Relaxed structures from a DFT study of the Frank partial of vacancy type in SiC (F-43m)

They can include metastable forms and reference structures, such as a clean host or a free molecule. Learned potentials proposed many of the starting structures, and made any amorphous part.

A clean dipole's atoms and cell (154 C and 154 Si atoms), relaxed in r2SCAN:
308
Lattice="17.0419 -16.0987 -1.7603 15.2545 16.0987 1.3385 0 0 6.1609" pbc="T T T"
C 25.555 -5.718 -0.365
Si 27.3 -4.895 -0.387
C 27.309 -2.956 -0.407
Si 23.765 -2.657 -0.405
Si 29.098 -2.241 -0.411
C 23.819 -8.542 -0.298
Si 20.246 -8.174 -0.256
C 20.262 -6.285 -0.263
Si 22.028 -5.505 -0.292
C 22.037 -3.594 -0.282
C 13.197 -1.49 -0.314
Si 14.916 -0.893 -0.257
C 14.776 -13.873 -0.195
Si 16.603 -13.261 -0.203
C 16.62 -11.376 -0.203
Si 12.984 -10.675 -0.168
Si 18.435 -10.744 -0.222
C 18.453 -8.86 -0.232
C 12.999 -8.782 -0.163
Si 14.825 -8.26 -0.198
C 14.84 -6.404 -0.211
Si 16.637 -5.821 -0.233
Si 11.236 -5.477 -0.156
C 16.633 -3.974 -0.243
C 11.253 -3.6 -0.192
Si 13.101 -3.292 -0.239
Si 18.391 -3.343 -0.245
C 18.293 -1.514 -0.21
Si 19.968 -0.838 -0.171
Si 9.425 -7.786 -0.097
C 9.411 -5.874 -0.076
C 19.82 0.964 -0.118
Si 5.866 -4.848 -0.03
C 5.894 -2.916 -0.002
Si 7.733 -2.355 0.021
C 2.244 -0.297 0.028
Si 5.878 0.339 0.097
Si 21.567 1.361 0.067
C 7.66 -0.319 0.217
Si 24.684 0.205 1.012
C 24.662 -3.209 1.138
Si 26.407 -2.354 1.13
C 26.459 -0.371 1.075
C 31.824 -0.3 1.132
Si 30.028 0.319 1.124
Si 22.915 -7.977 1.248
C 22.932 -6.055 1.239
Si 24.65 -5.167 1.176
Si 12.425 -0.878 1.22
C 12.385 0.914 1.209
C 24.535 2.353 1.184
Si 26.382 2.939 1.168
C 26.411 4.885 1.193
C 17.516 -13.877 1.336
Si 19.333 -13.243 1.329
C 19.345 -11.348 1.316
Si 15.71 -10.758 1.342
Si 21.141 -10.661 1.295
C 15.73 -8.883 1.337
C 21.154 -8.755 1.28
Si 17.539 -8.271 1.313
C 17.552 -6.404 1.303
Si 13.948 -5.765 1.332
Si 19.337 -5.738 1.283
C 13.97 -3.932 1.301
C 19.327 -3.877 1.288
Si 15.745 -3.363 1.296
Si 21.08 -3.138 1.278
C 15.745 -1.522 1.286
Si 17.449 -0.899 1.327
Si 14.048 1.549 1.297
C 21.031 5.64 1.327
Si 22.877 5.962 1.253
C 22.87 7.869 1.264
C 17.459 8.315 1.345
Si 19.277 8.847 1.324
C 19.295 10.729 1.326
Si 15.662 11.398 1.348
C 15.681 13.283 1.348
Si 17.502 13.901 1.348
C 13.883 -11.337 1.364
C 10.298 -8.536 1.427
Si 12.114 -8.078 1.384
C 12.119 -6.199 1.377
Si 10.403 -2.906 1.387
C 20.905 -1.313 1.369
C 10.668 -1.137 1.42
C 17.379 0.942 1.363
Si 19.058 1.573 1.41
C 13.931 3.375 1.359
C 19.176 3.388 1.376
Si 10.305 3.505 1.395
Si 20.981 3.808 1.369
Si 15.673 4.014 1.365
C 10.293 5.427 1.405
C 15.659 5.86 1.364
Si 12.041 6.254 1.382
Si 17.444 6.46 1.354
C 12.055 8.149 1.38
Si 8.499 8.439 1.414
Si 13.837 8.864 1.365
C 13.856 10.751 1.358
C 6.731 -5.585 1.498
Si 8.538 -5.116 1.488
C 8.55 -3.179 1.528
C 3.158 -2.835 1.545
Si 4.984 -2.24 1.549
C 3.199 2.242 1.548
C 8.631 2.452 1.522
Si 5 2.916 1.539
C 5.006 4.84 1.512
Si 6.769 5.618 1.48
C 4.948 -0.311 1.609
Si 3.165 0.331 1.573
Si 22.289 -0.141 1.715
Si 8.583 0.381 1.817
C 23.897 -0.671 2.516
C 10.279 -0.256 2.573
Si 27.334 0.313 2.635
C 25.556 -5.72 2.716
Si 27.3 -4.896 2.694
C 27.309 -2.957 2.673
Si 23.765 -2.656 2.675
Si 29.098 -2.241 2.67
C 29.118 -0.322 2.656
C 27.288 2.256 2.695
Si 29.119 2.865 2.689
Si 25.553 5.645 2.746
C 18.453 -8.861 2.849
C 23.822 -8.547 2.783
Si 20.246 -8.174 2.824
C 20.262 -6.285 2.818
Si 16.636 -5.82 2.847
Si 22.028 -5.505 2.788
C 16.63 -3.973 2.837
C 22.037 -3.594 2.798
Si 13.108 -3.295 2.844
Si 18.389 -3.343 2.836
C 13.24 -1.496 2.772
Si 14.937 -0.893 2.826
C 14.888 0.945 2.838
Si 11.498 1.246 2.772
Si 23.716 3.231 2.766
C 23.751 5.184 2.769
Si 21.99 8.607 2.82
C 14.776 -13.873 2.885
Si 16.602 -13.261 2.878
C 16.62 -11.376 2.877
Si 12.983 -10.673 2.911
Si 18.434 -10.744 2.858
C 12.998 -8.778 2.916
Si 14.824 -8.259 2.882
C 14.839 -6.403 2.869
Si 11.242 -5.5 2.938
C 11.269 -3.649 2.914
C 18.289 -1.513 2.871
Si 19.965 -0.838 2.91
Si 16.572 1.566 2.891
C 11.239 3.076 2.917
C 21.853 3.122 2.909
C 16.56 3.414 2.905
Si 12.993 3.867 2.908
Si 18.314 4.009 2.912
C 12.963 5.73 2.918
C 18.334 5.844 2.894
Si 20.148 6.317 2.871
Si 14.741 6.422 2.907
C 9.402 7.889 2.949
C 20.163 8.176 2.858
C 14.75 8.29 2.902
Si 11.147 8.709 2.924
Si 16.552 8.919 2.889
C 11.164 10.626 2.913
C 16.571 10.792 2.885
Si 12.948 11.342 2.9
Si 18.393 11.374 2.873
C 12.962 13.244 2.891
Si 14.771 13.9 2.889
Si 9.423 -7.789 2.983
C 9.411 -5.88 3.005
C 19.82 0.964 2.964
C 7.679 5.033 3.012
Si 9.387 5.958 2.954
Si 5.863 -4.851 3.05
C 5.884 -2.921 3.079
Si 7.711 -2.365 3.103
C 2.248 -0.297 3.11
Si 0.45 0.324 3.098
Si 21.567 1.361 3.149
C 5.908 2.294 3.077
Si 7.684 3.064 3.05
Si 5.858 0.339 3.157
C 7.613 -0.321 3.28
C 10.577 -0.988 4.139
Si 24.684 0.205 4.092
C 24.662 -3.209 4.218
Si 26.407 -2.354 4.21
C 26.459 -0.371 4.156
C 31.823 -0.301 4.212
Si 30.028 0.319 4.204
Si 26.382 2.939 4.249
Si 22.915 -7.977 4.327
C 22.931 -6.055 4.319
Si 24.65 -5.167 4.256
Si 12.433 -0.871 4.278
C 12.451 0.914 4.304
C 24.535 2.354 4.264
C 26.411 4.886 4.273
Si 22.876 5.96 4.334
C 22.869 7.867 4.345
C 17.516 -13.877 4.416
Si 19.332 -13.242 4.408
C 13.883 -11.336 4.444
C 19.345 -11.347 4.396
Si 15.71 -10.757 4.422
Si 21.141 -10.661 4.374
C 15.73 -8.883 4.417
C 21.154 -8.755 4.36
Si 17.539 -8.271 4.393
C 17.552 -6.404 4.383
Si 13.95 -5.766 4.415
Si 19.337 -5.738 4.364
C 13.972 -3.933 4.386
C 19.327 -3.877 4.368
Si 15.746 -3.363 4.38
Si 21.08 -3.138 4.358
Si 10.395 -2.844 4.423
C 15.748 -1.521 4.376
C 20.905 -1.313 4.448
Si 17.45 -0.898 4.412
C 17.371 0.944 4.443
Si 14.087 1.555 4.384
C 13.942 3.379 4.44
Si 20.98 3.807 4.449
Si 15.679 4.018 4.446
C 21.03 5.639 4.407
C 15.662 5.863 4.445
Si 17.445 6.461 4.435
C 17.459 8.315 4.426
Si 19.276 8.846 4.405
Si 13.837 8.864 4.445
C 19.293 10.728 4.407
C 13.856 10.751 4.439
Si 15.663 11.398 4.428
C 15.681 13.283 4.429
Si 17.503 13.902 4.429
C 10.298 -8.537 4.508
Si 12.116 -8.083 4.469
C 12.123 -6.209 4.465
Si 19.054 1.573 4.49
C 19.175 3.388 4.456
Si 10.29 3.511 4.475
C 10.287 5.432 4.485
Si 12.039 6.255 4.463
C 12.054 8.15 4.461
Si 8.5 8.438 4.495
C 6.736 -5.579 4.578
Si 8.546 -5.109 4.566
C 8.558 -3.164 4.604
C 3.159 -2.833 4.627
Si 4.986 -2.238 4.633
C 3.203 2.242 4.63
C 8.578 2.494 4.595
Si 5.007 2.914 4.62
C 5.008 4.838 4.593
Si 6.773 5.609 4.561
C 4.961 -0.307 4.695
Si 3.171 0.331 4.657
Si 22.29 -0.142 4.795
Si 8.472 0.471 4.84
C 10.168 -0.042 5.23
C 23.897 -0.671 5.597
C 29.118 -0.322 5.737
Si 27.334 0.313 5.716
Si 11.461 1.232 5.803
C 27.288 2.256 5.775
Si 29.119 2.865 5.769
Si 23.716 3.231 5.846
C 23.751 5.183 5.85
Si 25.553 5.645 5.827
C 14.889 0.944 5.933
C 20.165 8.177 5.939
Si 21.992 8.61 5.901
Si 16.572 1.565 5.98
C 11.235 3.071 5.985
C 21.853 3.123 5.989
C 16.56 3.413 5.987
Si 12.989 3.864 5.983
Si 18.314 4.009 5.993
C 12.961 5.728 5.996
C 18.335 5.845 5.975
Si 9.388 5.959 6.039
Si 20.149 6.318 5.951
Si 14.74 6.421 5.987
C 9.402 7.889 6.031
C 14.749 8.289 5.983
Si 11.147 8.709 6.005
Si 16.552 8.919 5.969
C 11.164 10.626 5.994
C 16.571 10.792 5.966
Si 12.948 11.343 5.98
Si 18.393 11.375 5.954
C 12.962 13.244 5.971
Si 14.771 13.9 5.97
Si 7.688 3.063 6.145
C 7.681 5.034 6.104
Si 0.448 0.324 6.177
C 5.913 2.294 6.167

A clean dipole's atoms and cell (154 C and 154 Si atoms), relaxed in r2SCAN:
308
Lattice="16.4922 -16.3059 -1.3929 15.5229 16.3059 1.4938 0 0 6.1609" pbc="T T T"
C 6.122 -3.148 0.04
Si 7.932 -2.708 0.006
Si 2.596 -2.272 0.023
C 2.707 -0.359 0.011
C 14.779 -14.043 0.11
Si 16.62 -13.457 0.108
C 16.683 -11.56 0.1
Si 18.501 -10.956 0.09
Si 13.112 -10.755 0.101
C 18.527 -9.064 0.09
C 13.143 -8.863 0.102
Si 14.948 -8.352 0.102
Si 20.32 -8.411 0.078
Si 9.598 -7.918 0.094
C 14.961 -6.477 0.108
C 20.325 -6.525 0.083
C 9.612 -6.035 0.103
Si 16.748 -5.924 0.098
Si 22.086 -5.776 0.076
C 25.601 -5.816 0.086
Si 11.422 -5.587 0.127
Si 6.076 -5.05 0.054
Si 27.303 -4.877 0.095
C 16.737 -4.055 0.101
C 22.032 -3.921 0.078
Si 18.495 -3.466 0.087
Si 13.254 -3.28 0.137
Si 23.673 -2.922 0.083
C 27.322 -2.9 0.089
Si 29.133 -2.206 0.095
C 18.476 -1.605 0.08
Si 20.208 -0.998 0.07
Si 15.076 -0.89 0.114
C 29.192 -0.275 0.081
C 11.443 -3.713 0.167
C 13.304 -1.437 0.157
Si 9.715 -0.37 0.185
C 9.987 1.392 0.7
C 9.402 2.683 1.252
Si 7.377 5.632 1.417
Si 3.703 0.25 1.538
C 3.812 2.172 1.49
Si 5.657 2.81 1.46
Si 10.937 3.885 1.483
C 5.641 4.768 1.457
C 10.872 5.724 1.48
C 16.168 5.923 1.54
Si 12.621 6.489 1.51
Si 17.947 6.488 1.549
C 7.396 7.57 1.45
C 12.617 8.37 1.502
C 17.962 8.361 1.537
Si 9.075 8.574 1.474
Si 19.763 8.88 1.547
Si 14.399 9.043 1.516
C 19.791 10.767 1.537
C 14.421 10.935 1.508
Si 16.23 11.547 1.517
C 16.285 13.444 1.508
C 17.529 -14.098 1.647
Si 13.893 -13.378 1.649
C 19.409 -11.584 1.626
C 13.971 -11.464 1.643
Si 15.791 -10.91 1.641
Si 21.215 -10.92 1.607
C 15.825 -9.02 1.641
C 21.233 -9.002 1.615
C 10.467 -8.632 1.631
Si 17.625 -8.441 1.633
Si 12.276 -8.166 1.644
Si 22.986 -8.188 1.602
C 17.63 -6.566 1.636
C 23.01 -6.28 1.615
Si 19.407 -5.95 1.626
C 6.934 -5.754 1.604
Si 8.738 -5.292 1.627
Si 24.716 -5.298 1.625
C 19.359 -4.095 1.626
C 8.746 -3.362 1.638
Si 15.885 -3.404 1.646
Si 21.091 -3.437 1.618
C 24.736 -3.379 1.625
C 3.487 -2.936 1.568
Si 5.332 -2.406 1.582
Si 26.382 -2.335 1.626
C 20.997 -1.616 1.611
C 15.911 -1.541 1.644
Si 22.777 -1.23 1.602
Si 17.662 -0.964 1.622
C 5.556 -0.459 1.561
C 26.416 -0.232 1.606
Si 30.157 0.347 1.617
C 23.054 0.564 1.59
C 17.789 0.897 1.606
Si 19.553 1.469 1.594
Si 14.374 1.607 1.63
C 24.952 2.768 1.59
Si 26.763 3.158 1.593
C 19.63 3.315 1.575
C 14.42 3.462 1.551
Si 21.431 3.778 1.576
Si 16.169 4.054 1.56
C 26.828 5.065 1.588
C 21.472 5.639 1.565
Si 23.286 6.076 1.57
C 23.306 7.955 1.566
C 12.29 -6.287 1.658
Si 14.095 -5.809 1.653
C 14.11 -3.949 1.665
Si 10.568 -2.986 1.707
Si 12.424 -0.778 1.691
C 12.623 1.029 1.685
C 10.538 -1.104 1.787
Si 24.86 0.909 1.958
Si 8.353 3.105 2.846
C 8.295 5.089 2.94
C 6.601 2.172 3.002
Si 2.882 2.817 3.03
C 11.857 3.449 3.047
Si 9.955 6.172 3.01
C 9.972 8.071 3.017
Si 11.705 8.93 3.037
C 11.726 10.853 3.032
Si 13.517 11.55 3.042
C 13.551 13.46 3.032
Si 15.383 14.086 3.04
C 15.463 15.994 3.022
Si 6.076 -5.049 3.142
C 6.123 -3.149 3.144
Si 2.595 -2.272 3.097
C 2.703 -0.359 3.066
Si 0.904 0.303 3.058
C 20.377 0.826 3.139
Si 22.178 1.248 3.133
Si 16.957 1.546 3.145
C 27.579 2.373 3.139
C 22.284 3.094 3.12
C 17.016 3.409 3.107
Si 24.105 3.512 3.125
Si 18.784 3.968 3.111
Si 13.572 4.082 3.079
C 24.146 5.379 3.117
C 18.811 5.83 3.095
Si 25.968 5.788 3.126
C 13.531 5.935 3.059
Si 20.611 6.322 3.101
Si 15.294 6.558 3.074
C 20.632 8.197 3.092
C 15.297 8.433 3.062
Si 22.442 8.661 3.103
Si 17.089 9.018 3.072
C 17.121 10.907 3.062
Si 18.934 11.46 3.073
C 14.781 -14.044 3.191
Si 16.622 -13.459 3.189
C 16.684 -11.561 3.181
Si 18.502 -10.958 3.171
Si 13.112 -10.755 3.182
C 18.528 -9.065 3.17
C 13.143 -8.863 3.185
Si 14.948 -8.352 3.183
Si 20.32 -8.412 3.159
Si 9.598 -7.917 3.161
C 14.961 -6.477 3.19
C 20.325 -6.526 3.163
C 9.611 -6.034 3.16
Si 16.748 -5.924 3.18
Si 22.086 -5.775 3.156
C 25.601 -5.816 3.166
Si 11.421 -5.586 3.196
Si 27.304 -4.877 3.176
C 16.737 -4.055 3.183
C 22.032 -3.92 3.158
C 11.442 -3.712 3.226
Si 18.495 -3.467 3.169
Si 13.253 -3.28 3.205
Si 23.673 -2.92 3.163
C 27.323 -2.901 3.17
Si 29.138 -2.213 3.177
C 18.476 -1.606 3.163
C 13.296 -1.436 3.209
Si 20.206 -1.001 3.152
Si 15.073 -0.89 3.179
C 29.212 -0.283 3.164
Si 6.449 0.148 3.179
Si 27.422 0.389 3.153
C 15.201 0.966 3.168
Si 11.799 1.656 3.237
Si 7.934 -2.714 3.261
Si 9.751 -0.379 3.455
C 10.025 1.412 3.815
C 8 -0.868 3.854
Si 24.858 0.912 4.321
C 9.406 2.697 4.336
Si 5.646 2.825 4.539
C 5.636 4.774 4.536
Si 7.377 5.632 4.497
C 7.396 7.57 4.53
C 3.46 -2.947 4.648
C 5.351 -0.433 4.635
Si 3.625 0.264 4.613
C 3.792 2.183 4.57
C 14.423 3.463 4.632
Si 10.937 3.891 4.562
Si 16.17 4.056 4.641
C 21.472 5.639 4.646
C 10.873 5.729 4.561
C 16.169 5.924 4.621
Si 12.622 6.491 4.59
Si 17.948 6.488 4.63
C 23.306 7.955 4.648
C 12.617 8.371 4.583
C 17.963 8.361 4.618
Si 9.075 8.574 4.555
Si 19.763 8.88 4.627
Si 14.399 9.044 4.597
C 19.791 10.767 4.62
C 14.421 10.936 4.588
Si 16.229 11.547 4.597
C 16.284 13.444 4.584
C 17.53 -14.098 4.732
Si 13.89 -13.378 4.729
C 19.409 -11.584 4.711
C 13.972 -11.464 4.723
Si 15.791 -10.91 4.721
Si 21.216 -10.921 4.691
C 15.825 -9.021 4.721
C 21.233 -9.002 4.696
C 10.462 -8.624 4.711
Si 17.626 -8.442 4.713
Si 12.273 -8.163 4.725
Si 22.986 -8.188 4.683
C 17.631 -6.566 4.716
C 12.284 -6.281 4.738
C 23.01 -6.28 4.695
Si 19.407 -5.95 4.706
C 6.938 -5.767 4.685
Si 14.091 -5.806 4.733
Si 8.762 -5.356 4.71
Si 24.716 -5.299 4.705
C 19.36 -4.095 4.707
C 14.102 -3.944 4.745
C 8.813 -3.509 4.722
Si 15.879 -3.403 4.726
Si 21.092 -3.437 4.699
C 24.736 -3.379 4.705
Si 5.276 -2.395 4.661
Si 26.38 -2.335 4.706
C 20.998 -1.616 4.692
C 15.897 -1.538 4.723
Si 22.778 -1.229 4.691
Si 17.655 -0.963 4.703
C 26.411 -0.229 4.699
Si 30.164 0.347 4.706
C 23.052 0.565 4.679
C 17.787 0.897 4.689
Si 19.552 1.468 4.681
Si 14.381 1.609 4.712
C 24.951 2.772 4.667
Si 26.763 3.159 4.677
C 19.63 3.315 4.656
Si 21.431 3.777 4.659
C 26.828 5.065 4.669
Si 23.286 6.076 4.657
Si 10.609 -3.021 4.788
Si 12.498 -0.791 4.776
C 12.64 1.025 4.768
C 10.701 -1.152 4.876
C 7.999 -0.84 5.604
Si 8.35 3.107 5.921
C 8.294 5.09 6.021
Si 6.427 0.153 6.09
C 6.593 2.176 6.065
Si 2.883 2.816 6.114
C 11.85 3.439 6.125
C 13.529 5.931 6.139
Si 9.955 6.172 6.091
C 9.972 8.072 6.098
C 15.295 8.43 6.142
Si 11.706 8.93 6.118
C 11.727 10.853 6.113
C 17.116 10.902 6.143
Si 13.518 11.551 6.124
C 13.554 13.461 6.115
Si 15.388 14.087 6.121
C 15.479 15.995 6.106
Si 0.908 0.303 6.157
Si 27.377 0.406 6.232
C 20.397 0.828 6.219
Si 22.214 1.252 6.214
Si 16.956 1.546 6.228
C 27.575 2.379 6.218
C 22.285 3.095 6.201
C 17.016 3.409 6.188
Si 24.111 3.47 6.206
Si 18.783 3.968 6.192
Si 13.568 4.077 6.159
C 24.149 5.358 6.198
C 18.81 5.83 6.175
Si 25.965 5.788 6.206
Si 20.609 6.321 6.182
Si 15.293 6.556 6.154
C 20.629 8.194 6.172
Si 22.438 8.657 6.183
Si 17.087 9.016 6.153
Si 18.926 11.454 6.153
C 15.202 0.966 6.253
Si 11.785 1.643 6.311

A clean dipole's atoms and cell (156 C and 156 Si atoms), relaxed in r2SCAN:
312
Lattice="16.987 -16.2961 -1.4092 15.2837 16.2961 1.6732 0 0 6.1609" pbc="T T T"
C 6.941 -3.193 0.047
Si 8.772 -2.862 0.004
Si 3.394 -2.254 0.027
C 3.397 -0.329 0.011
C 12.252 -11.445 0.121
Si 14.084 -10.892 0.132
C 14.108 -8.998 0.123
Si 15.92 -8.413 0.138
Si 10.525 -8.083 0.092
C 15.927 -6.536 0.133
C 10.531 -6.201 0.081
Si 17.714 -5.911 0.146
Si 12.366 -5.797 0.108
Si 6.927 -5.113 0.053
C 12.393 -3.957 0.111
C 17.687 -4.046 0.136
Si 14.176 -3.403 0.124
Si 19.441 -3.383 0.14
C 14.205 -1.55 0.129
C 19.308 -1.546 0.094
Si 10.726 -0.855 0.134
Si 15.923 -0.93 0.117
C 15.878 -14.075 0.157
Si 17.706 -13.444 0.159
C 17.718 -11.544 0.153
Si 19.527 -10.879 0.166
C 19.537 -8.976 0.163
Si 21.317 -8.236 0.181
C 21.33 -6.332 0.175
Si 23.081 -5.49 0.199
C 23.09 -3.582 0.182
C 26.618 -5.669 0.26
C 28.398 -2.945 0.298
Si 24.825 -2.635 0.302
C 30.228 -0.329 0.314
Si 28.434 0.304 0.341
C 24.956 -0.654 0.467
Si 23.325 -0.154 1.251
C 6.073 -0.37 1.538
Si 4.314 0.313 1.541
C 11.405 -8.805 1.639
C 7.814 -5.851 1.598
Si 9.644 -5.47 1.602
C 9.666 -3.581 1.575
Si 11.526 -3.296 1.633
C 4.29 -2.93 1.574
Si 6.122 -2.381 1.585
C 11.618 -1.488 1.641
C 21.929 -1.323 1.61
Si 13.363 -0.902 1.647
Si 18.462 -0.928 1.636
C 0.684 -0.317 1.573
C 13.374 0.942 1.649
C 18.387 0.925 1.61
Si 15.07 1.571 1.637
Si 20.082 1.557 1.575
C 4.366 2.263 1.569
Si 6.155 3.021 1.58
C 15.019 3.436 1.642
C 20.24 3.376 1.621
Si 22.056 3.775 1.627
Si 16.766 4.056 1.636
C 6.144 4.981 1.587
C 11.423 5.75 1.649
Si 7.853 5.922 1.619
C 7.874 7.835 1.621
C 18.627 -14.067 1.701
Si 14.961 -13.44 1.692
C 14.985 -11.54 1.678
C 20.442 -11.489 1.71
Si 16.807 -10.924 1.688
Si 11.387 -10.708 1.653
C 16.824 -9.034 1.683
C 22.229 -8.813 1.726
Si 18.624 -8.382 1.697
Si 13.227 -8.327 1.658
Si 23.959 -7.933 1.749
C 13.242 -6.459 1.654
C 18.628 -6.497 1.691
C 23.985 -6.02 1.747
Si 15.039 -5.904 1.67
Si 20.404 -5.789 1.707
C 15.038 -4.04 1.668
C 20.38 -3.917 1.69
Si 16.801 -3.43 1.673
Si 22.128 -3.142 1.702
C 16.749 -1.568 1.659
C 9.713 3.094 1.662
Si 11.462 3.888 1.656
C 22.121 5.61 1.677
C 16.765 5.92 1.653
Si 23.976 5.906 1.748
Si 13.189 6.475 1.655
Si 18.548 6.494 1.659
C 23.983 7.807 1.746
C 13.193 8.357 1.664
C 18.566 8.359 1.679
Si 9.605 8.706 1.651
Si 20.38 8.85 1.697
Si 14.981 9.024 1.672
C 20.395 10.735 1.706
C 15.004 10.914 1.686
Si 11.39 11.421 1.683
Si 16.814 11.536 1.693
C 16.851 13.434 1.7
Si 13.212 14.047 1.705
Si 25.708 -5.125 1.801
C 25.729 -3.18 1.839
Si 27.487 -2.342 1.843
Si 31.149 0.309 1.847
Si 9.938 1.28 1.761
C 25.633 2.327 1.803
Si 27.494 2.913 1.814
C 27.541 -0.368 1.901
Si 25.754 0.21 1.966
C 8.617 0.086 2.44
Si 22.6 1.334 2.898
Si 6.958 0.494 3.034
Si 6.947 -5.101 3.13
C 6.995 -3.162 3.119
Si 8.851 -2.872 3.133
Si 3.393 -2.252 3.11
C 3.42 -0.324 3.108
Si 1.612 0.316 3.113
C 20.844 0.95 3.101
C 7.03 2.483 3.139
Si 3.459 2.888 3.117
Si 5.235 5.553 3.137
C 15.877 -14.075 3.236
Si 17.705 -13.443 3.237
C 17.718 -11.543 3.232
C 12.252 -11.446 3.202
Si 14.085 -10.892 3.213
Si 19.526 -10.878 3.245
C 14.109 -9 3.204
C 19.537 -8.975 3.242
Si 15.92 -8.414 3.219
Si 10.524 -8.081 3.168
C 15.928 -6.537 3.214
C 10.528 -6.196 3.154
Si 17.715 -5.911 3.227
Si 12.361 -5.79 3.186
C 17.69 -4.047 3.217
C 12.381 -3.944 3.186
Si 14.166 -3.397 3.201
Si 19.442 -3.384 3.221
C 14.17 -1.541 3.203
C 19.312 -1.547 3.175
Si 10.948 -0.872 3.231
Si 15.904 -0.928 3.194
Si 20.993 -0.854 3.151
C 10.968 0.918 3.212
C 15.872 0.937 3.184
Si 12.595 1.572 3.205
Si 17.582 1.559 3.156
C 22.93 3.088 3.166
C 12.418 3.396 3.19
C 17.625 3.422 3.174
Si 8.75 3.516 3.176
Si 19.387 4.007 3.166
Si 14.147 4.055 3.187
C 8.749 5.417 3.171
C 14.11 5.912 3.193
C 19.423 5.852 3.197
Si 10.495 6.268 3.186
Si 21.242 6.296 3.217
Si 15.88 6.545 3.196
C 10.513 8.165 3.193
C 21.263 8.159 3.24
C 15.887 8.418 3.211
Si 12.279 8.931 3.205
Si 17.684 9.011 3.22
C 12.301 10.837 3.221
C 17.711 10.898 3.233
Si 19.53 11.448 3.244
Si 14.096 11.523 3.228
C 14.123 13.426 3.242
Si 15.942 14.07 3.241
Si 21.317 -8.236 3.259
C 21.33 -6.332 3.253
C 26.618 -5.669 3.341
Si 23.081 -5.49 3.278
C 23.09 -3.582 3.262
C 9.121 -1.034 3.295
Si 24.802 3.189 3.305
C 24.857 5.136 3.309
Si 23.097 8.544 3.276
C 28.398 -2.945 3.378
Si 24.825 -2.634 3.383
C 30.227 -0.329 3.393
Si 28.433 0.304 3.42
C 28.407 2.242 3.366
C 24.957 -0.654 3.549
Si 23.325 -0.155 4.334
C 4.299 -2.923 4.648
Si 6.14 -2.377 4.643
C 9.044 -0.38 4.627
C 6.187 -0.35 4.621
Si 11.387 -10.706 4.733
C 11.403 -8.801 4.719
Si 13.226 -8.326 4.737
C 13.24 -6.457 4.731
C 7.814 -5.853 4.681
Si 15.038 -5.903 4.748
Si 9.651 -5.491 4.692
C 15.036 -4.039 4.744
C 9.686 -3.626 4.676
Si 11.535 -3.304 4.735
C 16.746 -1.568 4.732
C 21.929 -1.323 4.691
Si 18.46 -0.928 4.712
C 0.675 -0.317 4.65
Si 4.36 0.317 4.652
C 18.388 0.925 4.686
Si 9.991 1.256 4.718
Si 15.066 1.571 4.738
Si 20.082 1.557 4.653
C 4.374 2.263 4.667
Si 6.16 3.013 4.695
C 9.71 3.074 4.705
C 15.019 3.436 4.728
C 20.24 3.376 4.7
Si 22.056 3.774 4.707
Si 11.463 3.884 4.721
Si 16.766 4.056 4.72
C 6.146 4.978 4.694
C 11.422 5.747 4.726
Si 7.852 5.923 4.711
C 16.766 5.921 4.735
Si 13.189 6.474 4.733
Si 18.55 6.497 4.74
C 7.873 7.836 4.707
C 13.192 8.356 4.745
Si 9.605 8.707 4.733
C 18.62 -14.067 4.779
Si 14.962 -13.44 4.773
C 14.986 -11.54 4.759
C 20.436 -11.485 4.789
Si 16.808 -10.924 4.769
C 16.824 -9.034 4.764
C 22.224 -8.802 4.806
Si 18.625 -8.383 4.778
Si 23.957 -7.927 4.83
C 18.629 -6.498 4.772
C 23.984 -6.017 4.828
Si 20.405 -5.79 4.788
C 20.381 -3.919 4.772
Si 16.8 -3.43 4.751
Si 22.128 -3.143 4.783
C 11.647 -1.499 4.798
Si 13.375 -0.906 4.769
C 13.367 0.942 4.766
C 22.121 5.61 4.757
Si 23.977 5.906 4.828
C 23.983 7.807 4.827
C 18.57 8.363 4.76
Si 20.386 8.856 4.778
Si 14.981 9.024 4.753
C 20.408 10.748 4.786
C 15.004 10.914 4.767
Si 11.39 11.421 4.763
Si 16.814 11.537 4.773
C 16.85 13.436 4.781
Si 13.212 14.047 4.786
Si 25.707 -5.124 4.882
C 25.729 -3.179 4.92
Si 27.487 -2.342 4.923
Si 31.145 0.31 4.925
C 25.633 2.327 4.884
Si 27.494 2.913 4.895
C 27.543 -0.368 4.981
Si 25.757 0.21 5.047
C 8.805 -0.997 5.946
Si 22.595 1.335 5.977
Si 20.99 -0.854 6.231
Si 7.137 0.196 6.215
Si 1.602 0.315 6.184
C 20.84 0.95 6.182
Si 17.593 1.56 6.236
C 7.145 2.379 6.227
Si 3.447 2.891 6.196
C 22.929 3.089 6.247
Si 19.39 4.008 6.246
C 8.763 5.398 6.249
Si 5.226 5.571 6.216
C 10.8 0.924 6.333
C 15.893 0.934 6.263
Si 12.502 1.547 6.297
C 12.387 3.38 6.271
C 17.629 3.422 6.254
Si 8.785 3.483 6.257
Si 14.13 4.042 6.267
C 14.102 5.904 6.274
C 19.423 5.852 6.277
Si 10.5 6.264 6.266
Si 21.242 6.295 6.297
Si 15.876 6.541 6.277
C 10.515 8.163 6.273
C 21.262 8.158 6.32
C 15.885 8.416 6.291
Si 12.279 8.93 6.286
Si 17.684 9.011 6.301
C 12.301 10.836 6.302
C 17.713 10.9 6.313
Si 14.096 11.522 6.309
Si 19.534 11.45 6.324
C 14.122 13.426 6.323
Si 15.939 14.07 6.322
C 28.407 2.242 6.447
Si 24.801 3.189 6.385
C 24.857 5.136 6.389
Si 23.095 8.544 6.356

The stacking fault alone (6 C and 6 Si atoms), relaxed in r2SCAN:
12
Lattice="2.6678 0 1.5402 -0.8892 15.1071 1.5402 0 0 3.0805" pbc="T T T"
Si 1.334 5.351 1.54
Si -0.445 10.381 1.54
C -0.445 12.269 1.54
Si 0.444 0.317 3.08
C 0.444 2.21 3.08
Si 2.223 2.836 3.08
C 2.223 4.724 3.08
Si 0.444 7.866 3.08
C 0.444 9.755 3.08
C 1.334 7.239 4.621
Si 1.334 12.901 4.621
C 1.334 14.794 4.621
